Relaxed structures from a DFT study of an O vacancy holding one H in amorphous Ga-Zn oxide (Ga:Zn = 2:1)

They can include metastable forms and reference structures, such as a clean host or a free molecule. Learned potentials proposed many of the starting structures, and made any amorphous part.

A periodic cell (Ga48HO95Zn24, charge +1), relaxed in r2SCAN:
168
Lattice="12.7984 0 0 0 12.7984 0 0 0 12.7984" pbc="T T T"
O 0.487 0.374 0.062
Ga 6.676 0.505 0.066
Ga 8.317 3.283 0.126
Ga 12.66 4.734 0.132
O 7.708 9.292 0.066
O 10.438 1.462 0.47
O 6.652 4.237 0.48
Zn 9.385 8.612 0.702
Zn 12.628 7.911 0.803
O 5.359 11.004 0.805
Ga 9.79 12.553 0.864
Ga 3.488 1.38 0.975
O 9.076 6.655 0.964
O 5.37 1.431 1.093
O 9.761 4.101 1.086
Ga 4.608 7.5 1.062
O 12.445 3.118 1.191
Zn 3.082 4.579 1.155
O 7.911 12.564 1.252
Zn 7.264 5.947 1.369
O 11.036 8.994 1.421
O 12.121 6.007 1.463
Ga 6.59 9.82 1.464
O 2.518 2.79 1.654
Ga 10.753 2.733 1.811
Ga 6.011 3.03 1.788
O 2.841 12.728 1.845
Zn 0.949 12.492 1.906
O 7.767 2.527 2.031
O 3.901 6.135 2.041
Zn 10.309 5.7 2.261
O 1.072 7.822 2.315
O 5.724 8.391 2.285
Zn 4.088 11.434 2.262
O 10.742 12.05 2.34
Ga 11.515 10.411 2.507
O 0.549 10.671 2.489
Ga 0.99 2.764 2.666
O 0.261 1.142 2.927
O 4.792 3.737 2.938
O 3.476 9.705 2.909
O 7.644 10.371 2.903
Ga 7.193 12.175 2.929
Ga 0.395 6.273 3.11
Ga 1.677 9.347 3.105
O 6.765 5.665 3.196
O 0.502 4.388 3.407
O 5.437 12.251 3.439
O 10.331 2.157 3.475
Ga 8.518 2.101 3.634
Ga 4.929 5.685 3.554
Ga 4.776 8.918 3.948
Zn 11.567 0.703 4.017
O 9.569 5.067 3.997
O 11.552 6.758 3.977
O 8.102 0.384 4.108
O 11.118 9.797 4.207
Zn 10.272 8.129 4.291
O 2.211 2.915 4.641
Ga 4.019 3.178 4.564
Ga 7.811 5.009 4.559
O 1.444 6.258 4.732
O 4.657 7.254 4.665
Zn 7.572 9.627 4.737
O 7.615 3.165 4.834
O 8.514 8.023 4.944
O 1.812 9.211 4.949
O 2.776 12.452 4.931
Ga 4.573 12.772 4.964
O 5.084 1.791 5.116
O 4.452 4.85 5.231
Ga 10.918 5.505 5.196
O 5.699 9.944 5.156
Ga 1.129 4.443 5.266
O 12.704 1.259 5.606
Zn 1.799 1.181 5.651
O 10.571 12.248 5.681
Zn 2.054 10.935 5.825
Zn 8.626 12.437 5.777
O 12.113 4.376 5.918
Ga 1.537 7.69 5.873
Ga 11.282 10.52 5.876
Ga 6.639 2.311 6.141
O 7.505 5.59 6.226
Ga 4.29 6.378 6.302
Ga 8.46 7.074 6.545
O 7.893 10.745 6.513
O 0.158 10.871 6.472
O 10.279 6.609 6.581
O 5.067 12.393 6.692
Ga 11.626 0.52 6.816
O 7.751 1.014 6.833
Ga 5.941 10.797 6.916
O 1.86 4.57 7.024
O 2.862 7.2 7.073
O 10.471 9.445 7.103
O 0.27 7.511 7.211
O 10.474 1.852 7.333
O 2.744 1.684 7.357
Zn 11.482 3.461 7.438
O 5.72 2.997 7.529
Ga 11.341 7.887 7.509
Zn 4.594 1.297 7.744
O 5.398 6.37 7.783
O 5.03 9.355 7.805
O 2.421 10.845 7.799
Ga 2.043 3.154 8.144
Zn 1.508 6.186 8.136
Ga 8.957 1.311 8.188
O 7.925 7.901 8.155
Ga 0.628 11.071 8.262
O 12.466 12.69 8.304
Zn 6.05 4.665 8.401
Ga 8.443 10.914 8.355
Ga 6.044 7.936 8.479
O 6.666 11.36 8.648
O 0.23 2.857 8.709
H 8.173 5.286 8.761
O 9.445 12.408 8.799
Ga 3.603 9.995 8.87
O 10.764 4.315 9.069
O 8.337 2.518 9.343
O 10.934 7.597 9.274
Ga 0.145 1.169 9.523
Ga 8.974 4.228 9.591
Ga 9.228 8.147 9.586
O 5.19 1.099 9.664
O 2.803 3.443 9.809
O 0.793 5.606 9.833
O 0.142 10.325 9.802
O 2.711 8.726 9.94
O 8.807 9.906 9.863
Ga 12.311 4.231 10.021
Ga 5.684 12.128 9.981
O 1.746 0.572 10.097
Zn 6.625 2.369 10.294
O 6.173 4.261 10.284
O 5.734 8.115 10.271
O 4.291 10.993 10.278
Zn 3.441 1.747 10.463
Zn 12.345 7.075 10.544
Zn 10.434 12.34 10.48
O 11.55 1.05 10.691
O 3.912 5.978 10.841
Ga 3.981 7.763 10.885
Ga 1.27 9.555 10.986
Ga 2.589 4.708 11.164
O 8.844 7.307 11.174
O 8.869 4.393 11.448
O 12.715 3.315 11.537
Zn 8.16 10.772 11.542
O 6.743 12.092 11.469
O 11.466 5.672 11.674
Zn 7.026 7.804 11.66
Ga 5.408 4.927 11.799
O 0.365 8.22 11.813
Ga 1.834 12.584 11.766
O 7.517 1.898 12.01
O 3.433 0.711 12.072
Ga 9.693 5.881 12.112
O 2.105 10.8 12.068
O 9.825 11.577 12.111
Zn 4.065 10.535 12.218
O 3.986 3.872 12.337
Ga 12.128 1.714 12.367
O 3.906 8.542 12.557
O 1.631 5.196 12.679
O 5.947 6.614 12.782

A periodic cell (Ga48HO95Zn24, charge +1), relaxed in HSE06:
168
Lattice="12.7984 0 0 0 12.7984 0 0 0 12.7984" pbc="T T T"
O 0.483 0.385 0.076
Ga 6.681 0.523 0.068
Ga 8.31 3.294 0.117
Ga 12.646 4.732 0.127
O 7.701 9.293 0.07
O 10.431 1.452 0.461
O 6.656 4.24 0.484
Zn 9.388 8.601 0.682
Zn 12.638 7.91 0.802
O 5.338 10.976 0.814
Ga 9.78 12.541 0.843
Ga 3.484 1.372 0.984
O 9.074 6.649 0.952
O 5.365 1.437 1.084
O 9.749 4.091 1.084
Ga 4.611 7.49 1.059
O 12.431 3.113 1.197
Zn 3.08 4.577 1.164
O 7.902 12.56 1.247
Zn 7.266 5.946 1.375
O 11.044 8.999 1.38
O 12.127 5.997 1.466
Ga 6.581 9.813 1.465
O 2.527 2.785 1.668
Ga 10.735 2.721 1.794
Ga 6.01 3.03 1.781
O 2.836 12.717 1.837
Zn 0.939 12.496 1.926
O 7.758 2.516 2.024
O 3.91 6.132 2.044
Zn 10.312 5.699 2.251
O 1.074 7.817 2.323
O 5.71 8.389 2.282
Zn 4.086 11.431 2.274
O 10.737 12.024 2.288
Ga 11.515 10.405 2.476
O 0.549 10.661 2.479
Ga 0.98 2.773 2.641
O 4.806 3.739 2.942
O 3.466 9.71 2.941
O 7.62 10.366 2.907
Ga 7.189 12.167 2.924
O 0.284 1.152 2.966
Ga 0.389 6.274 3.115
Ga 1.668 9.344 3.112
O 6.77 5.67 3.205
O 0.534 4.393 3.4
O 5.438 12.261 3.44
O 10.32 2.158 3.461
Ga 8.509 2.085 3.62
Ga 4.938 5.689 3.555
Ga 4.777 8.915 3.948
O 9.574 5.064 3.991
O 11.544 6.754 3.974
O 8.105 0.371 4.097
Zn 11.604 0.806 4.09
O 11.131 9.807 4.183
Zn 10.293 8.144 4.354
Ga 4.027 3.19 4.564
Ga 7.822 5 4.553
O 2.23 2.931 4.669
O 1.43 6.258 4.739
O 4.659 7.255 4.662
Zn 7.567 9.616 4.746
O 7.62 3.158 4.817
O 2.786 12.466 4.948
O 8.519 8.021 4.965
O 1.778 9.214 4.955
Ga 4.577 12.789 4.96
O 5.087 1.804 5.12
O 4.458 4.86 5.226
Ga 10.922 5.497 5.186
O 5.697 9.932 5.161
Ga 1.134 4.442 5.267
Zn 1.819 1.202 5.668
O 12.718 1.288 5.676
O 10.589 12.253 5.688
Ga 11.317 10.529 5.845
Zn 2.065 10.936 5.828
Zn 8.642 12.437 5.77
O 12.112 4.363 5.9
Ga 1.542 7.687 5.873
Ga 6.652 2.314 6.13
O 7.533 5.567 6.224
Ga 4.298 6.383 6.296
Ga 8.469 7.057 6.55
O 7.884 10.758 6.529
O 0.168 10.928 6.47
O 10.288 6.595 6.575
O 5.08 12.404 6.678
Ga 11.635 0.496 6.848
O 7.774 1.028 6.814
Ga 5.935 10.805 6.91
O 1.846 4.565 7.035
O 10.512 9.415 7.026
O 2.868 7.194 7.062
O 0.279 7.511 7.208
O 10.488 1.836 7.35
O 2.752 1.696 7.389
Zn 11.496 3.445 7.43
O 5.749 2.997 7.524
Ga 11.35 7.873 7.5
Zn 4.61 1.311 7.737
O 5.415 6.376 7.765
O 5.044 9.366 7.817
O 2.427 10.836 7.806
Zn 1.498 6.184 8.128
Ga 8.958 1.318 8.181
Ga 2.04 3.162 8.159
O 7.926 7.883 8.154
Ga 0.639 11.067 8.263
O 12.458 12.671 8.339
Zn 6.09 4.673 8.389
Ga 8.4 10.948 8.369
Ga 6.048 7.936 8.474
O 6.636 11.395 8.649
O 0.232 2.848 8.723
H 8.176 5.273 8.754
O 9.428 12.416 8.797
Ga 3.61 9.995 8.877
O 10.767 4.308 9.062
O 8.338 2.514 9.341
O 10.923 7.619 9.262
Ga 0.146 1.165 9.532
Ga 8.986 4.215 9.591
Ga 9.22 8.158 9.576
O 5.178 1.106 9.669
O 2.778 3.437 9.833
O 0.759 5.611 9.817
O 8.771 9.909 9.845
O 0.15 10.286 9.778
O 2.724 8.728 9.944
Ga 12.311 4.227 10.015
Ga 5.665 12.141 9.995
O 1.733 0.555 10.114
Zn 6.621 2.381 10.287
O 6.17 4.271 10.283
O 5.731 8.102 10.263
O 4.291 10.99 10.283
Zn 3.418 1.721 10.449
Zn 12.334 7.075 10.539
Zn 10.436 12.338 10.466
O 11.558 1.037 10.697
O 3.909 5.974 10.847
Ga 3.982 7.755 10.881
Ga 1.269 9.546 10.981
Ga 2.615 4.692 11.188
O 8.844 7.322 11.167
O 8.868 4.403 11.441
O 12.665 3.319 11.545
Zn 8.137 10.776 11.542
O 6.721 12.104 11.479
O 11.454 5.688 11.685
Zn 7.022 7.808 11.657
Ga 5.417 4.934 11.798
O 0.372 8.213 11.806
Ga 1.825 12.584 11.788
O 7.511 1.911 12.009
O 3.409 0.724 12.082
Ga 9.684 5.892 12.098
O 2.092 10.798 12.057
O 9.802 11.581 12.086
Zn 4.05 10.517 12.219
Ga 12.116 1.706 12.366
O 4.004 3.889 12.354
O 3.908 8.522 12.554
O 1.624 5.161 12.677
O 5.951 6.611 12.781

A periodic cell (Ga48O96Zn24), relaxed in r2SCAN:
168
Lattice="12.7984 0 0 0 12.7984 0 0 0 12.7984" pbc="T T T"
Ga 8.424 3.15 0.337
Ga 12.701 4.87 0.264
O 6.662 4.161 0.429
O 10.411 1.465 0.561
Zn 9.412 8.445 0.652
Zn 12.378 8.052 0.819
O 5.31 11.041 0.775
Ga 9.756 12.533 0.759
Ga 3.388 1.327 0.893
O 5.274 1.386 0.912
O 12.393 3.167 0.902
O 9.029 6.448 0.865
Ga 4.621 7.474 0.943
Zn 3.113 4.5 1.009
O 7.874 12.509 1.164
Zn 7.241 5.87 1.305
Ga 6.579 9.817 1.335
O 9.736 3.872 1.501
O 12.033 6.083 1.49
O 2.474 2.766 1.609
Ga 5.925 2.961 1.685
Zn 0.726 12.604 1.782
O 2.664 12.728 1.78
O 3.901 6.081 1.89
O 10.797 8.907 1.909
O 7.628 2.377 2.03
Ga 10.966 2.561 1.996
O 5.64 8.428 2.188
Zn 3.98 11.451 2.213
Zn 10.198 5.584 2.264
O 0.916 7.957 2.337
O 10.632 12.05 2.279
O 0.439 10.797 2.476
Ga 11.423 10.5 2.688
O 12.732 1.366 2.781
Ga 1.123 2.772 2.831
O 4.728 3.697 2.85
O 7.549 10.406 2.804
Ga 7.101 12.204 2.85
O 3.358 9.764 2.962
O 6.712 5.659 3.141
Ga 0.32 6.37 3.119
Ga 1.548 9.47 3.143
O 0.435 4.412 3.353
O 5.328 12.307 3.375
Ga 4.878 5.681 3.46
Ga 8.472 2.135 3.628
O 10.287 2.151 3.651
Zn 10.289 8.231 3.851
Ga 4.74 8.936 3.859
O 8 0.409 4.043
O 9.536 5.206 4.083
O 11.6 6.848 4.102
Zn 11.534 0.802 4.272
O 11.225 9.849 4.409
O 2.141 2.882 4.549
Ga 3.983 3.164 4.497
Ga 7.763 5.101 4.56
O 4.56 7.256 4.55
Zn 7.56 9.663 4.623
O 1.445 6.299 4.673
O 8.596 8.098 4.709
O 7.557 3.243 4.801
O 1.497 9.376 5.01
O 2.719 12.417 4.963
Ga 4.531 12.739 4.976
O 5.026 1.787 5.083
O 4.368 4.854 5.134
O 5.666 9.935 5.069
Ga 1.029 4.521 5.249
Ga 10.847 5.685 5.304
Zn 1.819 1.155 5.725
O 10.536 12.315 5.661
Zn 8.572 12.438 5.682
O 12.729 1.27 5.779
Ga 1.397 7.758 5.809
O 12.043 4.475 5.947
Ga 11.23 10.597 6.047
Zn 1.844 11.029 6.008
Ga 6.58 2.359 6.086
O 7.41 5.797 6.17
Ga 4.189 6.408 6.201
O 7.873 10.755 6.318
Ga 8.375 7.315 6.387
O 7.645 1.018 6.733
O 10.144 6.726 6.688
O 5.069 12.367 6.695
O 12.763 11.345 6.798
O 1.887 4.584 6.936
Ga 5.96 10.75 6.853
Ga 11.656 0.387 6.972
O 2.763 7.261 6.961
O 0.14 7.495 7.136
O 2.846 1.69 7.292
O 10.426 1.768 7.31
O 10.362 9.568 7.311
Zn 11.46 3.367 7.381
O 5.684 3.019 7.503
Ga 11.239 7.931 7.612
O 5.247 6.398 7.731
O 7.66 8.404 7.704
O 4.834 9.396 7.671
Zn 4.652 1.269 7.798
O 2.276 10.973 7.916
Zn 1.459 6.22 8.034
Ga 8.886 1.09 8.058
Ga 2.101 3.141 8.055
Ga 8.544 10.4 8.174
Ga 5.957 8.029 8.305
Zn 5.805 4.694 8.393
O 0.297 2.843 8.489
O 6.745 11.096 8.592
O 9.301 12.161 8.614
Ga 0.643 11.481 8.718
Ga 3.54 10.063 8.83
O 11.978 12.784 8.769
O 10.873 4.12 9.169
O 8.442 2.299 9.331
O 11.189 7.541 9.38
O 5.331 1.095 9.687
Ga 0.003 1.452 9.701
O 2.94 3.493 9.664
O 1.001 5.58 9.823
Ga 5.809 12.054 9.847
O 1.376 0.196 9.88
O 2.704 8.754 9.908
O 8.911 9.72 9.931
O 0.101 10.271 9.941
Ga 12.471 4.263 10.052
O 5.717 8.121 10.126
Ga 9.823 3.041 10.238
O 6.19 4.263 10.216
O 4.314 11.052 10.2
Zn 10.424 12.381 10.206
Zn 6.781 2.422 10.293
Ga 9.802 8.203 10.361
O 10.991 1.54 10.667
Zn 3.883 2.162 10.713
O 8.602 6.806 10.743
Zn 12.474 7.092 10.77
Ga 4.009 7.79 10.789
O 3.924 5.993 10.873
Ga 2.522 4.791 10.963
O 0.318 2.826 11.091
Ga 1.314 9.535 11.057
O 6.771 12.018 11.399
Zn 7.06 7.713 11.454
Zn 8.233 10.742 11.463
O 11.666 5.345 11.559
Ga 1.726 12.587 11.633
O 9.235 4.073 11.656
Ga 5.44 4.92 11.747
O 3.177 0.887 11.931
Ga 9.763 5.894 11.935
O 9.863 11.694 11.933
O 7.584 1.874 12.028
O 10.622 7.837 12.02
O 0.653 8.136 12.003
Zn 4.107 10.568 12.121
O 2.152 10.857 12.053
O 4.024 3.753 12.161
Ga 12.042 1.813 12.351
O 3.973 8.573 12.461
O 1.648 5.09 12.592
O 0.282 0.319 12.685
O 5.965 6.578 12.693
Ga 6.674 0.455 12.765
O 7.712 9.206 12.768

A periodic cell (Ga48HO95Zn24, net moment 1 μB), relaxed in r2SCAN:
168
Lattice="12.7984 0 0 0 12.7984 0 0 0 12.7984" pbc="T T T"
Ga 6.587 0.401 0.043
O 0.469 0.394 0.089
Ga 8.297 3.199 0.14
O 7.691 9.268 0.132
Ga 12.615 4.727 0.154
O 6.615 4.173 0.449
O 10.401 1.463 0.454
Zn 12.587 7.936 0.838
O 5.332 11.12 0.759
Ga 9.72 12.56 0.835
O 9.04 6.547 0.884
Ga 3.473 1.417 0.97
O 5.346 1.427 1.099
O 9.751 4.023 1.08
Ga 4.593 7.507 1.063
O 12.421 3.116 1.22
Zn 3.041 4.605 1.167
Zn 7.227 5.879 1.225
O 7.866 12.577 1.246
Zn 9.128 8.508 1.278
O 12.108 6.017 1.53
Ga 6.552 9.93 1.469
O 11.012 8.957 1.634
O 2.501 2.813 1.678
Ga 10.734 2.672 1.838
Ga 6.013 3.002 1.826
O 2.798 12.764 1.825
O 3.882 6.136 2.037
Zn 0.914 12.538 1.95
O 7.761 2.557 2.109
Zn 10.29 5.59 2.152
O 5.657 8.483 2.246
O 1.109 7.829 2.296
Zn 4.081 11.508 2.271
O 10.705 12.121 2.302
O 0.531 10.701 2.508
Ga 11.493 10.53 2.558
Ga 0.965 2.776 2.67
O 7.55 10.486 2.924
O 0.22 1.167 3.002
O 4.812 3.747 2.978
O 3.448 9.806 2.957
Ga 7.191 12.291 2.98
O 6.72 5.811 3.058
Ga 0.484 6.275 3.146
Ga 1.667 9.367 3.107
O 8.739 8.1 3.22
O 0.514 4.394 3.431
O 5.407 12.36 3.442
O 10.309 2.284 3.546
Ga 4.929 5.685 3.559
Zn 10.621 8.154 3.596
Ga 8.472 2.344 3.8
Ga 4.767 8.958 3.938
O 9.59 5.434 3.968
Ga 8.075 6.534 4.027
O 8.112 0.528 4.118
Zn 11.528 0.859 4.147
O 11.885 6.934 4.239
O 11.019 9.903 4.248
Ga 4.05 3.196 4.623
O 4.562 7.28 4.615
Zn 7.677 9.372 4.647
O 2.236 2.931 4.693
O 1.603 6.216 4.744
O 1.759 9.197 4.948
O 2.763 12.463 4.973
Ga 4.573 12.778 5.01
O 7.71 3.349 5.078
O 5.771 9.928 5.098
O 5.078 1.801 5.219
Ga 10.94 5.708 5.244
Ga 1.127 4.442 5.292
O 4.477 4.882 5.26
O 7.555 7.473 5.503
Zn 1.8 1.198 5.684
O 12.702 1.386 5.716
O 10.571 12.335 5.675
Zn 8.571 12.446 5.733
Zn 2.021 10.921 5.819
O 12.078 4.47 5.921
Ga 1.459 7.673 5.865
Ga 11.203 10.573 5.907
Ga 6.697 2.386 6.192
Ga 4.236 6.444 6.268
O 7.99 10.658 6.359
O 0.112 10.826 6.478
O 10.171 6.737 6.6
O 5.079 12.296 6.709
Ga 6.039 10.716 6.839
Ga 11.607 0.552 6.868
O 7.679 0.95 6.887
Ga 8.289 6.557 6.944
O 1.822 4.562 7.068
O 2.808 7.218 7.097
O 0.18 7.536 7.206
O 10.404 9.639 7.295
O 2.757 1.656 7.402
O 10.445 1.865 7.388
Zn 11.461 3.472 7.394
Ga 11.245 7.974 7.535
O 5.696 2.968 7.598
Zn 4.631 1.238 7.709
O 5.473 6.345 7.682
O 5.022 9.31 7.755
O 2.388 10.803 7.791
Zn 1.444 6.2 8.139
Ga 8.934 1.211 8.189
Ga 2.04 3.131 8.162
Ga 8.676 10.713 8.207
O 7.91 7.849 8.301
Ga 0.602 11.029 8.259
O 12.5 12.677 8.297
Zn 5.722 4.622 8.508
Ga 6.039 7.934 8.486
H 8.237 5.131 8.62
O 6.832 11.188 8.559
O 0.224 2.836 8.722
O 9.529 12.315 8.71
Ga 3.609 9.964 8.828
O 10.763 4.306 9.064
O 10.931 7.589 9.306
O 8.355 2.392 9.401
Ga 0.147 1.146 9.531
O 5.238 0.984 9.631
Ga 8.979 4.109 9.594
Ga 9.22 8.11 9.666
O 2.821 3.4 9.821
O 0.107 10.313 9.813
O 0.78 5.584 9.851
O 2.687 8.729 9.939
O 8.921 9.89 9.888
Ga 5.824 12.004 9.86
Ga 12.306 4.199 10.01
O 1.741 0.545 10.118
O 4.362 10.952 10.208
Zn 6.618 2.295 10.295
O 6.133 4.201 10.306
O 5.684 8.093 10.273
Zn 3.47 1.649 10.387
Zn 10.441 12.252 10.428
Zn 12.339 7.065 10.577
O 11.543 0.992 10.682
O 3.866 5.953 10.781
Ga 3.943 7.744 10.887
Ga 1.256 9.558 10.99
O 8.696 7.147 11.099
Ga 2.552 4.682 11.164
O 8.881 4.288 11.444
O 6.79 12.013 11.416
O 12.657 3.303 11.551
Zn 8.218 10.687 11.558
O 11.441 5.681 11.707
Zn 6.986 7.837 11.685
Ga 5.366 4.893 11.808
O 0.342 8.237 11.845
Ga 1.827 12.6 11.808
O 7.455 1.829 12.037
Ga 9.642 5.846 12.044
O 2.12 10.81 12.041
O 3.429 0.729 12.072
O 9.838 11.58 12.101
Zn 4.086 10.552 12.153
Ga 12.078 1.689 12.347
O 3.93 3.882 12.357
O 3.893 8.552 12.549
O 1.583 5.187 12.677
O 5.875 6.588 12.736

A periodic cell (Ga48HO95Zn24, net moment 1 μB), relaxed in HSE06:
168
Lattice="12.7984 0 0 0 12.7984 0 0 0 12.7984" pbc="T T T"
Ga 6.602 0.425 0.044
O 0.471 0.407 0.098
Ga 8.29 3.217 0.13
Ga 12.6 4.727 0.145
O 7.685 9.267 0.135
O 10.401 1.447 0.444
O 6.616 4.175 0.452
Zn 12.596 7.929 0.838
O 5.312 11.086 0.772
Ga 9.716 12.545 0.811
O 9.034 6.539 0.871
Ga 3.473 1.407 0.979
O 5.346 1.432 1.091
O 9.741 4.008 1.077
Ga 4.593 7.498 1.063
O 12.405 3.115 1.219
Zn 3.041 4.602 1.174
Zn 7.222 5.878 1.229
O 7.862 12.57 1.242
Zn 9.135 8.501 1.27
O 12.112 6.005 1.53
Ga 6.544 9.917 1.47
O 11.019 8.949 1.626
O 2.513 2.806 1.688
Ga 10.717 2.652 1.82
Ga 6.012 3.003 1.822
O 2.798 12.756 1.824
O 3.889 6.133 2.041
Zn 0.911 12.542 1.964
O 7.753 2.55 2.104
Zn 10.288 5.581 2.135
O 5.643 8.478 2.247
O 10.706 12.089 2.248
O 1.111 7.824 2.305
Zn 4.08 11.502 2.283
Ga 11.504 10.524 2.537
O 0.539 10.692 2.493
Ga 0.953 2.784 2.633
O 7.528 10.479 2.926
O 0.242 1.18 3.026
O 4.826 3.75 2.984
O 3.443 9.805 2.985
Ga 7.186 12.282 2.973
O 6.722 5.826 3.062
Ga 0.479 6.273 3.148
Ga 1.664 9.364 3.112
O 8.752 8.1 3.208
O 0.556 4.396 3.418
O 5.407 12.366 3.444
O 10.304 2.28 3.53
Ga 4.937 5.691 3.561
Zn 10.632 8.171 3.596
Ga 8.468 2.324 3.786
Ga 4.767 8.955 3.942
O 9.592 5.441 3.956
Ga 8.088 6.543 4.015
O 8.113 0.513 4.107
Zn 11.573 0.958 4.209
O 11.873 6.92 4.226
O 11.053 9.914 4.235
Ga 4.062 3.209 4.627
O 4.564 7.282 4.617
O 2.258 2.946 4.73
O 1.589 6.217 4.749
Zn 7.665 9.372 4.656
O 1.734 9.201 4.952
O 2.772 12.475 4.995
Ga 4.576 12.793 5.007
O 7.727 3.331 5.066
O 5.763 9.921 5.109
O 5.084 1.811 5.219
Ga 10.938 5.698 5.234
Ga 1.134 4.442 5.29
O 4.484 4.893 5.256
O 7.577 7.481 5.489
Zn 1.823 1.22 5.706
O 10.585 12.329 5.69
Zn 8.592 12.447 5.727
O 12.717 1.392 5.776
Zn 2.026 10.924 5.827
O 12.074 4.45 5.893
Ga 1.463 7.673 5.863
Ga 11.225 10.569 5.898
Ga 6.713 2.382 6.181
Ga 4.241 6.447 6.266
O 7.977 10.671 6.384
O 0.119 10.865 6.484
O 10.176 6.707 6.602
O 5.088 12.312 6.698
Ga 6.028 10.729 6.842
Ga 11.613 0.523 6.894
O 7.702 0.958 6.874
Ga 8.29 6.555 6.93
O 1.803 4.561 7.077
O 2.809 7.213 7.086
O 0.179 7.532 7.192
O 10.427 9.612 7.254
O 2.768 1.673 7.435
O 10.459 1.849 7.396
Zn 11.473 3.457 7.384
Ga 11.244 7.96 7.52
O 5.73 2.971 7.589
Zn 4.646 1.254 7.707
O 5.471 6.353 7.678
O 5.03 9.324 7.772
O 2.392 10.797 7.802
Zn 1.426 6.201 8.128
Ga 8.94 1.215 8.185
Ga 2.036 3.144 8.177
Ga 8.627 10.749 8.221
O 7.902 7.834 8.296
Ga 0.609 11.025 8.264
O 12.495 12.663 8.327
Zn 5.792 4.63 8.491
Ga 6.037 7.934 8.483
H 8.213 5.101 8.631
O 6.803 11.227 8.568
O 0.225 2.83 8.733
O 9.521 12.318 8.708
Ga 3.612 9.966 8.841
O 10.764 4.297 9.056
O 10.921 7.602 9.293
O 8.364 2.383 9.404
Ga 0.153 1.145 9.537
O 5.227 0.996 9.639
Ga 8.992 4.094 9.594
Ga 9.214 8.118 9.644
O 2.791 3.398 9.845
O 0.748 5.593 9.838
O 0.114 10.291 9.804
O 2.695 8.733 9.948
O 8.883 9.889 9.868
Ga 5.801 12.022 9.88
Ga 12.306 4.197 10.002
O 1.733 0.534 10.131
O 4.358 10.952 10.218
Zn 6.621 2.307 10.289
O 6.126 4.207 10.307
O 5.677 8.084 10.268
Zn 3.452 1.635 10.383
Zn 10.457 12.245 10.415
Zn 12.325 7.068 10.572
O 11.554 0.981 10.685
O 3.86 5.952 10.795
Ga 3.942 7.738 10.887
Ga 1.254 9.554 10.992
O 8.699 7.167 11.088
Ga 2.57 4.671 11.186
O 8.879 4.303 11.438
O 6.768 12.025 11.431
O 12.612 3.308 11.554
Zn 8.198 10.69 11.556
O 11.428 5.696 11.716
Zn 6.984 7.835 11.68
Ga 5.369 4.9 11.805
O 0.338 8.236 11.841
Ga 1.821 12.6 11.823
O 7.459 1.844 12.036
Ga 9.633 5.863 12.026
O 2.108 10.811 12.038
O 3.408 0.742 12.081
O 9.82 11.579 12.075
Zn 4.071 10.534 12.161
Ga 12.071 1.682 12.342
O 3.944 3.895 12.369
O 3.889 8.533 12.55
O 1.575 5.156 12.676
O 5.876 6.586 12.735
